Relaxed crystal structures

ThCu2Zn9 (I41/amd), relaxed in r2SCAN:
{"group": "I4_1/amd", "origin": 2, "cell": {"a": 10.397, "c": 6.662}, "sites": [["Th", "4a", 0, 0.75, 0.125], ["Cu", "8d", 0, 0, 0.5], ["Zn", "4b", 0, 0.25, 0.375], ["Zn", "32i", 0.1222, 0.0456, 0.1843]]}

MgCuZn (Imma), relaxed in r2SCAN:
{"group": "Imma", "cell": {"a": 5.018, "b": 5.044, "c": 7.032}, "sites": [["Mg", "4e", 0, 0.25, 0.6282], ["Cu", "4a", 0, 0, 0], ["Zn", "4c", 0.25, 0.25, 0.25]]}

Mg8Zn9Al3 (Im-3), relaxed in r2SCAN:
{"group": "Im-3", "cell": {"a": 13.97}, "sites": [["Zn", "24g", 0, 0.0926, 0.1505], ["Al", "24g", 0, 0.1846, 0.306], ["Zn", "48h", 0.1562, 0.1925, 0.4031], ["Mg", "16f", 0.1861, 0.1861, 0.1861], ["Mg", "24g", 0, 0.2994, 0.1174], ["Mg", "12e", 0.4011, 0, 0.5], ["Mg", "12e", 0.1979, 0, 0.5]]}

Be2Zn (Fd-3m), relaxed in r2SCAN:
{"group": "Fd-3m", "origin": 2, "cell": {"a": 6.177}, "sites": [["Zn", "8a", 0.125, 0.125, 0.125], ["Be", "16d", 0.5, 0.5, 0.5]]}

NiBe7Zn4 (R-3m), relaxed in r2SCAN:
{"group": "R-3m", "cell": {"a": 4.367, "c": 21.679}, "sites": [["Ni", "3a", 0, 0, 0], ["Be", "3b", 0, 0, 0.5], ["Be", "18h", 0.501, 0.499, 0.2491], ["Zn", "6c", 0, 0, 0.1865], ["Zn", "6c", 0, 0, 0.312]]}

NiBe3Zn2 (R-3m), relaxed in r2SCAN:
{"group": "R-3m", "cell": {"a": 4.396, "c": 10.876}, "sites": [["Ni", "3a", 0, 0, 0], ["Be", "9d", 0.5, 0, 0.5], ["Zn", "6c", 0, 0, 0.3744]]}

CuBe7Zn4 (R-3m), relaxed in r2SCAN:
{"group": "R-3m", "cell": {"a": 4.391, "c": 21.804}, "sites": [["Cu", "3a", 0, 0, 0], ["Be", "3b", 0, 0, 0.5], ["Be", "18h", 0.4995, 0.5005, 0.2478], ["Zn", "6c", 0, 0, 0.1869], ["Zn", "6c", 0, 0, 0.3112]]}

CuBe3Zn2 (R-3m), relaxed in r2SCAN:
{"group": "R-3m", "cell": {"a": 4.428, "c": 11.049}, "sites": [["Cu", "3a", 0, 0, 0], ["Be", "9d", 0.5, 0, 0.5], ["Zn", "6c", 0, 0, 0.3762]]}

TiZn2Al (P4/mmm), relaxed in r2SCAN:
{"group": "P4/mmm", "cell": {"a": 3.869, "c": 3.941}, "sites": [["Ti", "1a", 0, 0, 0], ["Al", "1c", 0.5, 0.5, 0], ["Zn", "2e", 0, 0.5, 0.5]]}

Ti3Zn3C (Fd-3m), relaxed in r2SCAN:
{"group": "Fd-3m", "origin": 2, "cell": {"a": 11.498}, "sites": [["Ti", "48f", 0.3083, 0.125, 0.125], ["Zn", "32e", 0.2912, 0.2912, 0.2912], ["Zn", "16d", 0.5, 0.5, 0.5], ["C", "16c", 0, 0, 0]]}

CuBe7Zn4 (P-3m1), relaxed in r2SCAN:
{"group": "P-3m1", "cell": {"a": 4.361, "c": 7.407}, "sites": [["Cu", "1a", 0, 0, 0], ["Be", "1b", 0, 0, 0.5], ["Be", "6i", 0.8349, 0.1651, 0.2567], ["Zn", "2d", "1/3", "2/3", 0.0654], ["Zn", "2d", "1/3", "2/3", 0.4416]]}

CuBe7Zn4 (R3m), relaxed in r2SCAN:
{"group": "R3m", "cell": {"a": 4.393, "c": 21.796}, "sites": [["Zn", "3a", 0, 0, 0], ["Be", "3a", 0, 0, 0.4999], ["Be", "9b", 0.4981, 0.5019, 0.2475], ["Be", "9b", 0.5022, 0.4978, 0.7529], ["Zn", "3a", 0, 0, 0.1887], ["Cu", "3a", 0, 0, 0.3088], ["Zn", "3a", 0, 0, 0.6875], ["Zn", "3a", 0, 0, 0.8129]]}
